Relaxed point defects in SnMg3Li2P4 (I-42m)

Each is one defect in a periodic cell, named by the atoms that it adds and removes. Nearby atoms may have rearranged, and its site needn't be the most stable one. Unless it was free, the lattice is the bulk crystal's, which may come from another functional.

P in place of one Li atom (Li9Mg15P21Sn5, charge -1, atomic moments summing to 0.4 μB), loosely relaxed in r2SCAN:
50
Lattice="8.9075 2.9692 -5.9692 -2.9692 8.9075 -5.9692 8.9075 2.9692 5.9692" pbc="T T T"
Sn 6.164 11.791 -11.479
Mg 6.036 8.8 -8.88
Mg 9.061 11.708 -8.82
P 4.46 7.431 -7.368
P 7.451 10.333 -7.35
P 10.43 13.278 -7.287
P 8.216 4.871 -6.617
Sn 2.963 8.924 -6.012
Li 11.835 8.948 -6.014
Sn 8.907 8.818 -5.903
Li 0.081 8.945 -5.879
Li 5.931 8.948 -5.88
Li 8.89 11.816 -5.877
Mg 5.994 6.05 -5.814
Mg 11.91 11.853 -5.804
P 4.509 4.41 -4.507
P 1.571 7.395 -4.544
P 4.361 10.431 -4.522
P 10.352 10.35 -4.424
P 7.395 7.57 -4.326
P 13.427 13.286 -4.325
P 10.65 4.388 -4.219
Mg 8.943 5.934 -3.071
Mg 5.942 2.945 -2.972
Mg 3.073 5.993 -2.992
Mg 11.928 8.897 -2.977
Mg 5.887 9.076 -2.904
Mg 8.875 11.891 -2.933
P 15.612 7.75 -2.104
P 4.427 1.497 -1.459
P 7.408 4.492 -1.488
P 1.491 4.6 -1.545
P 10.483 7.361 -1.472
P 4.477 7.483 -1.421
P 7.4 10.487 -1.352
Li 15.074 6.046 -0.15
Mg 2.76 2.969 -0.064
Mg 8.963 8.91 -0.092
Li 5.866 3.017 -0.048
Mg 8.882 2.993 -0.008
Li 8.931 5.943 -0.034
Sn 11.913 5.902 0.039
Sn 5.942 5.959 -0.018
Li 5.964 8.923 0.036
Li 11.94 8.862 0
P 4.357 4.483 1.329
P 7.46 7.45 1.375
P 10.382 4.48 1.494
Mg 5.581 2.788 2.84
Mg 8.896 6.045 3.011

P in place of one Li atom (Li9Mg15P21Sn5, charge -3, atomic moments summing to 0.4 μB), loosely relaxed in r2SCAN:
50
Lattice="8.9075 2.9692 -5.9692 -2.9692 8.9075 -5.9692 8.9075 2.9692 5.9692" pbc="T T T"
Mg 5.972 8.897 -8.936
Mg 8.96 11.653 -8.899
P 4.521 7.37 -7.462
P 7.394 10.33 -7.417
P 10.356 13.29 -7.411
P 9.47 7.125 -6.419
Mg 6.247 5.916 -6.099
Li 11.493 8.798 -6.069
Sn 2.976 8.859 -6.079
Mg 5.882 11.836 -6.072
Li 8.86 11.822 -5.954
Sn 8.934 3.044 -5.908
Li 5.858 8.825 -5.903
Li 0.037 8.876 -5.903
Mg 11.853 11.904 -5.831
Sn 8.497 9.105 -5.336
P 4.589 4.437 -4.671
P 1.607 7.352 -4.558
P 4.352 10.381 -4.576
P 13.393 13.407 -4.459
P 10.467 4.26 -4.355
P 10.436 10.522 -4.323
P 7.011 7.315 -4.161
Mg 8.894 5.929 -3.166
Mg 3.308 6.05 -3.115
Mg 5.877 2.985 -2.991
Mg 11.883 8.921 -2.999
Mg 5.788 9.044 -2.878
Mg 8.837 11.938 -2.947
P 2.099 4.193 -2.038
P 16.368 7.219 -1.605
P 7.337 4.492 -1.47
P 10.407 7.362 -1.516
P 4.426 1.484 -1.418
P 7.411 10.42 -1.392
P 4.394 7.503 -1.333
Li 14.897 5.901 -0.077
Li 11.987 8.837 -0.068
Li 5.842 2.991 -0.015
Li 8.88 5.897 -0.037
Sn 11.86 5.892 0.013
Sn 5.873 5.955 0.008
Mg 8.946 8.854 -0.02
Mg 2.805 2.928 0.072
Li 5.952 8.95 0.064
P 10.331 4.386 1.391
P 4.397 4.471 1.447
P 7.419 7.378 1.464
Mg 5.828 2.878 2.948
Mg 8.971 5.932 3.087

Li in place of one P atom (Li11Mg15P19Sn5, charge +4), loosely relaxed in r2SCAN:
50
Lattice="8.9075 2.9692 -5.9692 -2.9692 8.9075 -5.9692 8.9075 2.9692 5.9692" pbc="T T T"
Mg 6.043 8.785 -8.97
Li 5.935 11.865 -8.832
Mg 9.452 11.512 -8.627
P 4.443 7.467 -7.479
P 7.456 10.443 -7.452
P 1.498 10.339 -7.431
Li 8.787 6.07 -6.075
Li 0.103 8.788 -6.06
Mg 5.861 5.966 -5.984
Sn 3.028 8.915 -5.989
Li 5.924 8.96 -6.032
Li 11.863 9.01 -5.954
Sn 8.927 8.995 -5.918
Mg 11.938 11.91 -5.918
Li 8.927 11.962 -5.887
P 1.544 7.418 -4.581
P 7.387 7.496 -4.595
P 4.415 4.453 -4.532
P 4.427 10.394 -4.505
P 10.401 10.426 -4.493
P 13.539 13.496 -4.514
Mg 5.83 3.002 -3.008
Mg 3.014 5.938 -3.006
Mg 5.834 8.881 -3.045
Mg 11.882 8.925 -3.006
Mg 8.936 11.906 -3.024
Mg 8.489 6.432 -2.68
P 7.436 4.445 -1.493
P 1.397 4.538 -1.475
P 10.442 7.403 -1.493
P 16.328 7.471 -1.527
P 7.48 10.348 -1.537
P 13.417 4.507 -1.399
P 4.487 7.411 -1.447
Sn 5.727 11.64 -0.492
Mg 3.191 3.239 -0.36
Li 11.89 8.909 -0.058
Li 5.997 2.948 0.006
Sn 5.931 5.919 0.003
Li 8.96 5.879 0.044
Sn 11.863 5.94 0.007
Li 14.807 6.019 0.026
Li 6.029 8.821 -0.004
Mg 8.955 8.834 0.032
Mg 8.943 2.991 0.125
P 4.452 4.465 1.423
P 7.44 7.35 1.42
P 10.44 4.494 1.5
Mg 5.865 2.943 2.929
Mg 8.951 5.964 2.933

Li in place of one P atom (Li11Mg15P19Sn5, charge -2), relaxed in r2SCAN:
50
Lattice="8.9075 2.9692 -5.9692 -2.9692 8.9075 -5.9692 8.9075 2.9692 5.9692" pbc="T T T"
Li 5.902 11.799 -9.107
Mg 8.835 12.34 -9.056
Mg 5.988 8.861 -9.009
P 7.489 10.514 -7.599
P 4.487 7.477 -7.423
Li 8.865 5.922 -6.108
Sn 8.922 8.843 -6.06
Li 0.002 8.872 -6.081
Mg 5.986 5.948 -5.972
Li 3.005 6.025 -5.955
Li 6.043 8.94 -6.02
Sn 2.982 8.971 -6.003
Li 8.944 11.868 -6.048
Mg 11.878 11.873 -5.916
P 4.512 10.411 -4.573
P 4.445 4.507 -4.5
P 7.57 7.307 -4.471
P 1.454 7.58 -4.505
P 10.378 10.354 -4.531
P 13.375 13.383 -4.522
Mg 9.406 5.851 -3.105
Mg 5.889 2.999 -2.998
Mg 2.904 5.995 -2.976
Mg 5.994 8.841 -3.04
Mg 11.927 8.923 -2.994
Mg 8.922 11.875 -3.029
P 7.6 4.484 -1.656
P 16.3 7.452 -1.565
P 7.421 10.377 -1.555
P 4.409 7.498 -1.498
P 4.412 1.539 -1.424
P 1.577 4.35 -1.441
P 13.421 4.51 -1.404
P 10.471 7.499 -1.412
Sn 0.162 0.175 -0.056
Mg 8.971 3.013 -0.097
Sn 5.948 5.942 -0.108
Li 8.917 5.988 -0.1
Li 5.933 8.981 -0.072
Li 5.941 3.074 -0.032
Li 3.006 5.891 -0.018
Sn 11.927 5.991 -0.004
Li 14.949 5.978 -0.038
Mg 8.919 8.974 -0.007
Mg 2.898 2.88 0.324
P 10.445 4.493 1.408
P 7.464 7.45 1.403
P 4.475 4.479 1.487
Mg 5.953 2.982 2.948
Mg 8.926 5.957 2.926

Li in place of one P atom (Li11Mg15P19Sn5, charge -4, atomic moments summing to 0.7 μB), loosely relaxed in r2SCAN:
50
Lattice="8.9075 2.9692 -5.9692 -2.9692 8.9075 -5.9692 8.9075 2.9692 5.9692" pbc="T T T"
Mg 8.809 12.394 -9.256
Mg 5.958 9.021 -9.023
P 7.313 10.862 -7.895
P 4.574 7.446 -7.423
P 1.487 10.387 -7.404
P 10.465 13.38 -7.419
Li 8.916 11.741 -6.182
Li 0.136 8.794 -6.117
Mg 6 5.897 -5.961
Li 8.827 6 -6.023
Li 11.843 8.838 -5.955
Sn 3.061 8.927 -6.02
Li 6.117 8.945 -6.016
Sn 8.826 8.888 -6.003
Li 3.041 5.978 -5.942
Mg 11.863 11.865 -5.861
P 4.543 10.404 -4.564
P 4.452 4.453 -4.496
P 1.567 7.507 -4.518
P 10.436 10.321 -4.466
P 13.292 13.365 -4.505
P 7.436 7.237 -4.388
Li 8.736 3.12 -3.316
Mg 9.189 5.943 -3.096
Mg 5.859 2.917 -3.011
Mg 6.025 8.827 -3.004
Mg 11.969 8.926 -2.981
Mg 8.944 11.827 -3.039
Mg 2.936 5.948 -2.947
P 7.481 10.349 -1.565
P 7.415 4.536 -1.53
P 16.35 7.444 -1.545
P 1.571 4.375 -1.411
P 4.443 7.463 -1.439
P 10.489 7.46 -1.407
Mg 8.928 3.035 -0.15
Li 15.044 5.933 -0.056
Sn 0.5 0.422 0.03
Li 5.912 3.015 -0.024
Sn 11.956 5.924 -0.007
Sn 5.924 5.973 0.007
Li 8.914 5.986 -0.047
Mg 8.941 8.952 -0.009
Li 5.935 9.108 -0.049
Mg 2.801 2.73 0.255
P 4.427 4.4 1.443
P 10.436 4.449 1.404
P 7.452 7.463 1.444
Mg 5.986 2.996 2.96
Mg 8.958 5.943 2.992

Li in place of one Sn atom (Li11Mg15P20Sn4, charge -3), relaxed in r2SCAN:
50
Lattice="8.9075 2.9692 -5.9692 -2.9692 8.9075 -5.9692 8.9075 2.9692 5.9692" pbc="T T T"
Mg 5.862 8.94 -8.992
Mg 8.873 11.962 -8.979
P 4.393 7.45 -7.414
P 7.443 10.348 -7.425
P 10.434 13.348 -7.403
Mg 5.959 5.888 -6.093
Li 8.9 5.702 -5.973
Sn 8.892 8.837 -5.976
Li -2.966 8.903 -5.968
Li -0.232 8.921 -5.972
Sn 2.905 8.923 -5.966
Li 5.908 8.88 -5.964
Li 8.936 11.84 -5.979
Mg 5.942 11.873 -5.973
Li 2.973 5.936 -5.94
Mg 11.925 11.889 -5.847
P 4.468 4.438 -4.506
P 10.384 4.445 -4.476
P 1.475 7.434 -4.508
P 7.415 7.382 -4.539
P 10.364 10.325 -4.527
P 4.416 10.373 -4.52
P 13.374 13.362 -4.473
Mg 5.977 2.875 -3.01
Mg 2.972 5.936 -2.987
Mg 8.991 5.898 -3.023
Mg 6.03 8.943 -2.965
Mg 11.879 8.903 -2.987
Mg 8.874 11.792 -2.951
P 1.475 4.438 -1.466
P 7.409 4.493 -1.456
P 4.47 7.434 -1.467
P 16.34 7.408 -1.497
P 7.42 10.401 -1.499
P 4.418 1.493 -1.434
P 10.459 7.389 -1.446
Mg 8.894 8.95 -0.127
Li 5.919 3.001 -0.011
Li 2.973 5.936 -0.033
Sn 11.947 5.916 0.003
Li 15.086 5.918 -0.005
Sn 5.961 6.004 -0.008
Li 8.945 5.961 0.006
Li 5.955 9.143 -0.004
Mg 2.929 2.948 0.122
P 4.489 4.515 1.44
P 10.436 4.467 1.45
P 7.438 7.46 1.43
Mg 5.981 3.046 3.018
Mg 8.82 5.897 3.005

Li in place of one Sn atom (Li11Mg15P20Sn4, charge -2, atomic moments summing to 0.5 μB), loosely relaxed in r2SCAN:
50
Lattice="8.9075 2.9692 -5.9692 -2.9692 8.9075 -5.9692 8.9075 2.9692 5.9692" pbc="T T T"
Mg 5.882 8.929 -8.975
Mg 8.881 11.936 -8.965
P 4.41 7.44 -7.419
P 7.449 10.351 -7.421
P 10.424 13.364 -7.402
Mg 5.971 5.894 -6.072
Li 8.907 2.974 -5.959
Li 8.911 5.727 -5.977
Li -0.206 8.909 -5.977
Sn 2.922 8.912 -5.969
Li 5.92 8.882 -5.969
Sn 8.901 8.851 -5.974
Mg 5.942 11.872 -5.975
Li 8.93 11.852 -5.975
Li 2.975 5.937 -5.947
Mg 11.92 11.889 -5.869
P 4.474 4.44 -4.519
P 10.373 4.419 -4.473
P 1.475 7.432 -4.516
P 7.432 7.385 -4.535
P 10.359 10.343 -4.508
P 4.42 10.367 -4.524
P 13.391 13.374 -4.466
Mg 5.975 2.912 -2.997
Mg 2.973 5.931 -2.989
Mg 8.983 5.903 -3.011
Mg 5.986 8.914 -2.986
Mg 11.88 8.905 -2.985
Mg 8.87 11.84 -2.97
P 1.48 4.44 -1.458
P 7.407 4.492 -1.454
P 4.46 7.428 -1.461
P 10.439 7.404 -1.451
P 16.376 7.391 -1.511
P 7.393 10.402 -1.524
P 4.429 1.482 -1.435
Mg 8.885 8.941 -0.088
Li 5.923 2.995 -0.006
Li 2.97 5.935 -0.021
Sn 11.93 5.929 -0.001
Li 15.066 5.924 -0.004
Sn 5.951 5.989 -0.006
Li 8.932 5.96 0.002
Li 5.947 9.103 -0.005
Mg 2.932 2.949 0.107
P 10.425 4.48 1.444
P 7.422 7.454 1.432
P 4.487 4.503 1.452
Mg 5.98 3.023 3.005
Mg 8.843 5.922 2.99

Mg in place of one P atom (Li10Mg16P19Sn5, charge +1), relaxed in r2SCAN:
50
Lattice="8.9075 2.9692 -5.9692 -2.9692 8.9075 -5.9692 8.9075 2.9692 5.9692" pbc="T T T"
Mg 5.916 8.927 -9.004
Mg 9.087 11.637 -8.849
P 4.423 7.458 -7.456
P 1.447 10.339 -7.455
P 7.426 10.36 -7.43
Mg 5.926 5.907 -6.08
Li 8.862 5.878 -5.996
Li -0.054 8.862 -5.996
Sn 2.935 8.903 -6.003
Li 5.906 8.893 -6.001
Sn 8.889 8.877 -5.975
Mg 5.923 11.862 -5.973
Li 8.865 11.87 -5.938
Mg 11.907 11.878 -5.935
P 1.48 7.382 -4.585
P 7.387 7.4 -4.57
P 4.475 4.454 -4.491
P 4.411 10.342 -4.548
P 10.346 10.375 -4.547
P 13.396 13.399 -4.537
Mg 11.737 5.772 -3.119
Mg 5.953 2.916 -3.002
Mg 2.959 5.905 -2.99
Mg 5.904 8.879 -3.005
Mg 11.882 9.023 -3.02
Mg 8.86 11.793 -2.976
Mg 8.673 6.105 -2.872
P 1.423 4.435 -1.474
P 4.43 7.394 -1.47
P 10.474 7.36 -1.456
P 16.312 7.394 -1.514
P 7.373 10.334 -1.537
P 7.385 4.462 -1.449
P 13.328 4.503 -1.442
Mg 2.961 2.966 -0.105
Mg 8.865 8.897 -0.101
Sn 0.137 0.112 0.034
Li 5.906 2.955 -0.017
Li 2.936 5.929 -0.033
Li 8.912 5.902 0.048
Sn 5.935 5.979 0.001
Li 14.944 5.957 -0.015
Li 11.927 8.899 -0.015
Li 5.922 8.98 -0.045
Sn 11.892 5.916 0.173
P 4.411 4.425 1.435
P 7.422 7.433 1.425
P 10.376 4.442 1.504
Mg 6.05 2.985 2.954
Mg 8.823 5.928 2.986

Mg in place of one P atom (Li10Mg16P19Sn5, charge +3), relaxed in r2SCAN:
50
Lattice="8.9075 2.9692 -5.9692 -2.9692 8.9075 -5.9692 8.9075 2.9692 5.9692" pbc="T T T"
Mg 5.912 8.905 -9.02
Mg 9.308 11.305 -8.715
P 4.43 7.418 -7.496
P 1.477 10.273 -7.489
P 7.403 10.349 -7.437
Mg 5.922 5.907 -6.08
Li 8.843 5.962 -6.039
Li 0.002 8.812 -6.023
Sn 2.964 8.846 -6.029
Li 5.895 8.87 -6.024
Sn 8.868 8.91 -5.956
Li 11.788 8.942 -6.025
Mg 5.897 11.827 -5.973
Mg 11.907 11.892 -5.963
Sn 9.053 3.111 -5.877
Li 8.802 11.874 -5.937
P 1.504 7.282 -4.67
P 4.457 4.397 -4.555
P 7.366 7.433 -4.574
P 4.397 10.307 -4.557
P 10.335 10.416 -4.564
P 13.416 13.434 -4.55
Mg 11.845 5.838 -3.088
Mg 2.998 5.876 -3.058
Mg 11.839 9.046 -3.053
Mg 5.919 2.881 -3.027
Mg 5.885 8.921 -3.004
Mg 8.837 11.804 -2.994
Mg 8.435 6.128 -2.81
P 10.417 7.257 -1.58
P 1.376 4.51 -1.534
P 13.29 4.475 -1.543
P 4.407 7.385 -1.499
P 16.38 7.4 -1.469
P 7.347 10.407 -1.486
P 7.309 4.393 -1.439
Mg 3.038 3.064 -0.414
Sn 5.876 5.94 -0.066
Mg 8.819 8.842 -0.144
Li 11.936 8.832 -0.087
Li 5.893 2.876 -0.006
Li 8.859 5.826 0.035
Li 14.941 5.964 -0.025
Li 5.897 8.971 -0.049
Sn 11.839 5.87 0.146
P 4.35 4.365 1.434
P 7.345 7.361 1.38
P 10.338 4.425 1.494
Mg 6.119 2.977 2.954
Mg 8.82 5.945 2.956

Mg in place of one P atom (Li10Mg16P19Sn5, charge +5), loosely relaxed in r2SCAN:
50
Lattice="8.9075 2.9692 -5.9692 -2.9692 8.9075 -5.9692 8.9075 2.9692 5.9692" pbc="T T T"
Mg 5.984 8.882 -8.982
Mg 9.392 11.338 -8.636
P 1.514 10.285 -7.458
P 4.469 7.452 -7.449
P 7.434 10.388 -7.447
Li 0.095 8.752 -6.075
Mg 5.877 5.944 -5.955
Li 8.813 6.035 -6.032
Sn 3.017 8.878 -5.978
Li 5.94 8.922 -6.024
Li 11.786 8.988 -5.972
Mg 5.929 11.843 -5.983
Mg 11.904 11.888 -5.989
Sn 8.875 8.966 -5.933
Li 8.807 11.916 -5.918
P 1.534 7.346 -4.612
P 7.395 7.457 -4.569
P 10.351 10.461 -4.558
P 13.444 13.419 -4.57
P 4.438 4.42 -4.472
P 4.445 10.348 -4.527
Mg 5.936 2.922 -3.008
Mg 2.975 5.896 -3.012
Mg 5.839 8.847 -3.042
Mg 11.849 9.152 -3.011
Mg 8.896 11.87 -3.017
Mg 11.943 6.036 -2.912
Mg 8.36 6.344 -2.642
P 1.366 4.522 -1.488
P 13.301 4.532 -1.493
P 10.418 7.347 -1.488
P 4.427 7.366 -1.472
P 16.344 7.456 -1.466
P 7.449 10.315 -1.526
P 7.343 4.417 -1.44
Mg 3.203 3.222 -0.512
Sn 5.719 11.596 -0.412
Li 11.931 8.877 -0.052
Li 5.968 2.884 0.012
Sn 5.893 5.907 -0.033
Li 14.788 6.012 0.021
Li 5.946 8.786 -0.001
Li 8.86 5.795 0.092
Mg 8.858 8.818 0.058
Sn 11.819 5.909 0.224
P 7.353 7.315 1.442
P 4.362 4.407 1.467
P 10.336 4.42 1.525
Mg 6.095 2.975 2.928
Mg 8.89 5.958 2.964

Mg in place of one P atom (Li10Mg16P19Sn5, charge -1), relaxed in r2SCAN:
50
Lattice="8.9075 2.9692 -5.9692 -2.9692 8.9075 -5.9692 8.9075 2.9692 5.9692" pbc="T T T"
Mg 8.995 12.289 -9.055
Mg 5.987 8.875 -9.005
P 7.469 10.581 -7.664
P 4.495 7.485 -7.435
Li 8.843 5.899 -6.081
Li 0.012 8.835 -6.079
Mg 5.975 5.939 -5.996
Li 6.053 8.936 -6.014
Sn 8.91 8.852 -6.044
Sn 2.992 8.96 -6.011
Li 8.946 11.85 -6.045
Li 3.023 6.028 -5.942
Mg 11.883 11.85 -5.903
P 4.508 10.395 -4.575
P 4.448 4.501 -4.507
P 7.527 7.301 -4.495
P 1.488 7.559 -4.506
P 10.388 10.346 -4.518
P 13.391 13.412 -4.539
Mg 9 3.123 -3.266
Mg 9.278 6.067 -3.053
Mg 5.828 2.986 -2.995
Mg 2.917 5.958 -2.957
Mg 5.965 8.803 -3.044
Mg 11.929 8.934 -2.985
Mg 8.929 11.857 -3.04
P 7.52 4.517 -1.618
P 16.292 7.453 -1.607
P 7.435 10.325 -1.592
P 4.434 7.443 -1.455
P 4.399 1.511 -1.42
P 1.555 4.347 -1.422
P 13.447 4.514 -1.379
P 10.491 7.511 -1.377
Mg 8.949 3.017 -0.078
Li 8.922 5.99 -0.058
Li 5.954 8.964 -0.072
Li 5.915 3.05 -0.027
Li 2.984 5.867 -0.005
Sn 5.937 5.941 -0.019
Sn 11.931 5.976 0.016
Li 14.954 5.993 -0.039
Mg 8.927 8.965 0.017
Mg 2.881 2.859 0.296
P 10.439 4.482 1.413
P 7.46 7.452 1.424
P 4.451 4.448 1.482
Mg 5.953 2.963 2.938
Mg 8.941 5.965 2.935
Sn 9.074 3.123 5.749

Mg in place of one P atom (Li10Mg16P19Sn5, charge -3), loosely relaxed in r2SCAN:
50
Lattice="8.9075 2.9692 -5.9692 -2.9692 8.9075 -5.9692 8.9075 2.9692 5.9692" pbc="T T T"
Mg 5.811 8.892 -9.017
Mg 8.854 11.598 -8.967
P 1.4 10.357 -7.525
P 10.3 13.317 -7.468
P 4.336 7.396 -7.43
P 7.342 10.274 -7.386
Mg 5.861 5.736 -6.115
Li 8.697 5.781 -6.092
Li -0.253 8.795 -6.078
Li 5.796 8.827 -5.987
Sn 2.822 8.892 -6.05
Li 11.759 8.897 -6.033
Li 8.813 11.815 -6.022
Sn 8.779 8.81 -5.936
Mg 11.891 11.976 -5.886
P 1.442 7.334 -4.606
P 7.227 7.369 -4.572
P 4.296 10.343 -4.568
P 10.291 10.352 -4.584
P 13.39 13.333 -4.515
Sn 10.039 4.184 -4.432
P 4.397 4.45 -4.434
Mg 5.981 2.854 -3.137
Mg 11.705 5.753 -3.053
Mg 2.9 5.936 -2.985
Mg 8.61 5.994 -2.971
Mg 5.875 8.902 -3.002
Mg 11.79 8.999 -3.018
Mg 8.796 11.761 -3.013
P 16.245 7.498 -1.668
P 7.359 10.316 -1.614
P 1.348 4.487 -1.517
P 7.26 4.485 -1.408
P 10.457 7.331 -1.45
P 4.373 7.413 -1.449
Li 5.599 11.75 -0.409
Mg 8.825 8.901 -0.218
Mg 2.762 2.87 -0.116
Mg 8.804 2.94 -0.041
Li 5.76 2.967 -0.046
Li 8.881 5.897 -0.016
Li 11.86 8.857 0.032
Li 5.941 9.111 -0.01
Sn 11.962 5.869 0.146
Sn 5.849 5.982 0.056
P 4.267 4.398 1.424
P 10.349 4.437 1.436
P 7.405 7.469 1.369
Mg 8.768 5.953 2.931
Mg 5.98 3 3.043

Mg in place of one P atom (Li10Mg16P19Sn5, charge +2, atomic moments summing to 0.4 μB), relaxed in r2SCAN:
50
Lattice="8.9075 2.9692 -5.9692 -2.9692 8.9075 -5.9692 8.9075 2.9692 5.9692" pbc="T T T"
Mg 5.907 8.908 -9.027
Mg 9.207 11.45 -8.789
P 4.423 7.431 -7.488
P 1.454 10.301 -7.48
P 7.41 10.345 -7.445
Mg 5.92 5.897 -6.094
Li 8.843 5.911 -6.028
Li -0.033 8.824 -6.018
Sn 2.946 8.868 -6.03
Li 5.894 8.875 -6.025
Sn 8.875 8.885 -5.977
Mg 5.903 11.837 -5.986
Mg 11.898 11.871 -5.965
Sn 9.045 3.088 -5.897
Li 8.825 11.863 -5.943
P 1.493 7.317 -4.644
P 7.367 7.413 -4.587
P 4.396 10.319 -4.567
P 10.332 10.386 -4.566
P 13.389 13.399 -4.557
P 4.46 4.413 -4.54
Mg 11.784 5.79 -3.132
Mg 11.859 9.027 -3.051
Mg 5.929 2.888 -3.026
Mg 2.978 5.874 -3.034
Mg 5.884 8.898 -3.015
Mg 8.842 11.791 -2.993
Mg 8.534 6.125 -2.844
P 7.34 4.421 -1.454
P 1.397 4.459 -1.509
P 13.302 4.486 -1.511
P 10.443 7.3 -1.535
P 4.415 7.378 -1.496
P 16.347 7.384 -1.5
P 7.349 10.365 -1.523
Mg 2.984 2.996 -0.243
Li 2.905 5.941 -0.059
Mg 8.835 8.86 -0.141
Li 11.927 8.854 -0.066
Li 5.903 8.967 -0.058
Li 5.89 2.911 -0.025
Li 8.879 5.854 0.035
Li 14.936 5.949 -0.036
Sn 5.901 5.954 -0.04
Sn 11.859 5.883 0.147
P 4.388 4.403 1.425
P 7.382 7.389 1.391
P 10.351 4.424 1.486
Mg 6.081 2.983 2.94
Mg 8.818 5.926 2.963

Mg in place of one P atom (Li10Mg16P19Sn5, charge +4, atomic moments summing to 0.4 μB), relaxed in r2SCAN:
50
Lattice="8.9075 2.9692 -5.9692 -2.9692 8.9075 -5.9692 8.9075 2.9692 5.9692" pbc="T T T"
Mg 5.945 8.886 -9.013
Mg 9.347 11.305 -8.683
P 4.442 7.427 -7.489
P 1.487 10.275 -7.487
P 7.413 10.359 -7.45
Mg 5.894 5.919 -6.034
Li 8.842 5.964 -6.034
Li 0.012 8.798 -6.04
Sn 2.979 8.854 -6.022
Li 5.908 8.887 -6.038
Sn 8.865 8.926 -5.951
Li 11.781 8.955 -6.012
Mg 5.909 11.828 -5.986
Mg 11.896 11.877 -5.989
Li 8.8 11.883 -5.935
P 1.511 7.304 -4.656
P 7.371 7.434 -4.584
P 4.414 10.317 -4.561
P 10.337 10.427 -4.57
P 13.414 13.412 -4.562
P 4.443 4.401 -4.529
Mg 5.919 2.9 -3.027
Mg 2.983 5.876 -3.048
Mg 11.889 5.918 -3.022
Mg 5.846 8.874 -3.037
Mg 11.839 9.083 -3.045
Mg 8.865 11.826 -3.015
Mg 8.385 6.239 -2.726
P 1.366 4.508 -1.523
P 13.291 4.49 -1.528
P 10.419 7.288 -1.549
P 4.41 7.368 -1.495
P 16.343 7.425 -1.489
P 7.392 10.341 -1.53
P 7.323 4.397 -1.447
Mg 3.114 3.136 -0.463
Sn 5.911 11.815 -0.158
Sn 5.879 5.919 -0.056
Mg 8.84 8.825 -0.069
Li 11.93 8.844 -0.082
Li 5.924 2.876 -0.007
Li 14.856 5.973 -0.023
Li 5.915 8.877 -0.049
Li 8.861 5.806 0.057
Sn 11.828 5.878 0.175
P 4.359 4.38 1.445
P 7.35 7.34 1.393
P 10.332 4.416 1.503
Mg 6.106 2.952 2.932
Mg 8.848 5.95 2.949

Mg in place of one P atom (Li10Mg16P19Sn5, charge -2, atomic moments summing to 0.4 μB), loosely relaxed in r2SCAN:
50
Lattice="8.9075 2.9692 -5.9692 -2.9692 8.9075 -5.9692 8.9075 2.9692 5.9692" pbc="T T T"
Mg 5.868 8.91 -8.992
Mg 8.897 11.541 -8.938
P 4.342 7.414 -7.461
P 1.403 10.341 -7.53
P 10.301 13.325 -7.469
P 7.359 10.284 -7.355
Mg 5.857 5.755 -6.132
Li 8.68 5.784 -6.095
Li -0.241 8.759 -6.081
Sn 2.831 8.88 -6.051
Li 5.8 8.83 -5.982
Li 11.749 8.916 -6.022
Li 8.825 11.834 -6.005
Sn 8.805 8.837 -5.911
Mg 11.956 12.081 -5.869
P 1.443 7.309 -4.624
P 7.243 7.379 -4.578
P 4.287 10.33 -4.554
P 10.336 10.405 -4.572
P 4.397 4.463 -4.45
P 13.57 13.531 -4.479
Sn 9.908 4.033 -4.403
Mg 5.964 2.907 -3.11
Mg 11.661 5.698 -3.033
Mg 2.904 5.943 -2.983
Mg 5.877 8.894 -3.008
Mg 11.779 8.99 -3.015
Mg 8.795 11.758 -3.016
Mg 8.554 5.992 -2.948
P 16.232 7.514 -1.684
P 7.377 10.293 -1.626
P 1.34 4.496 -1.506
P 10.438 7.304 -1.476
P 7.239 4.473 -1.382
P 4.366 7.441 -1.417
Li 5.622 11.733 -0.6
Mg 2.74 2.844 -0.185
Mg 8.822 8.87 -0.225
Li 5.75 2.942 -0.025
Mg 8.801 2.933 -0.01
Li 8.866 5.881 -0.004
Sn 5.815 5.964 0.047
Li 11.866 8.855 0.008
Li 5.979 9.106 -0.014
Sn 11.948 5.877 0.15
P 4.212 4.349 1.436
P 10.345 4.444 1.449
P 7.367 7.444 1.366
Mg 8.765 5.962 2.931
Mg 5.962 3.011 3.034

Mg in place of one Sn atom (Li10Mg16P20Sn4, charge -1, atomic moments summing to 0.5 μB), relaxed in r2SCAN:
50
Lattice="8.9075 2.9692 -5.9692 -2.9692 8.9075 -5.9692 8.9075 2.9692 5.9692" pbc="T T T"
Mg 5.877 8.927 -8.972
Mg 8.884 11.929 -8.964
P 4.427 7.429 -7.415
P 1.489 10.376 -7.417
P 7.439 10.363 -7.432
Li 8.928 5.837 -5.985
Li 2.976 5.936 -5.957
Mg 5.962 5.907 -6.015
Li -0.087 8.91 -5.98
Sn 2.948 8.907 -5.965
Li 5.934 8.891 -5.975
Sn 8.902 8.879 -5.984
Mg 5.942 11.873 -5.975
Li 8.916 11.864 -5.976
Mg 8.902 2.977 -5.872
Mg 11.892 11.874 -5.911
P 4.463 4.43 -4.516
P 10.414 4.451 -4.501
P 1.49 7.439 -4.51
P 7.448 7.398 -4.528
P 10.357 10.349 -4.513
P 4.433 10.369 -4.518
P 13.357 13.342 -4.499
Mg 5.976 2.911 -2.998
Mg 2.974 5.931 -2.985
Mg 8.979 5.909 -3.005
Mg 5.964 8.906 -2.986
Mg 11.88 8.908 -2.987
Mg 8.886 11.86 -2.98
P 1.477 4.457 -1.466
P 7.415 4.478 -1.466
P 4.463 7.411 -1.469
P 16.373 7.387 -1.494
P 7.401 10.405 -1.511
P 13.364 4.467 -1.448
P 10.421 7.415 -1.449
Li 5.935 2.982 -0.007
Li 2.971 5.935 -0.016
Sn 11.904 5.933 0.005
Li 14.948 5.919 -0.007
Sn 5.949 5.964 -0.015
Li 8.917 5.952 -0.003
Mg 8.892 8.929 -0.025
Li 5.934 8.991 -0.013
Mg 2.961 2.966 0.061
P 4.489 4.496 1.45
P 7.404 7.438 1.441
P 10.412 4.479 1.45
Mg 5.962 3.005 2.998
Mg 8.862 5.934 2.989
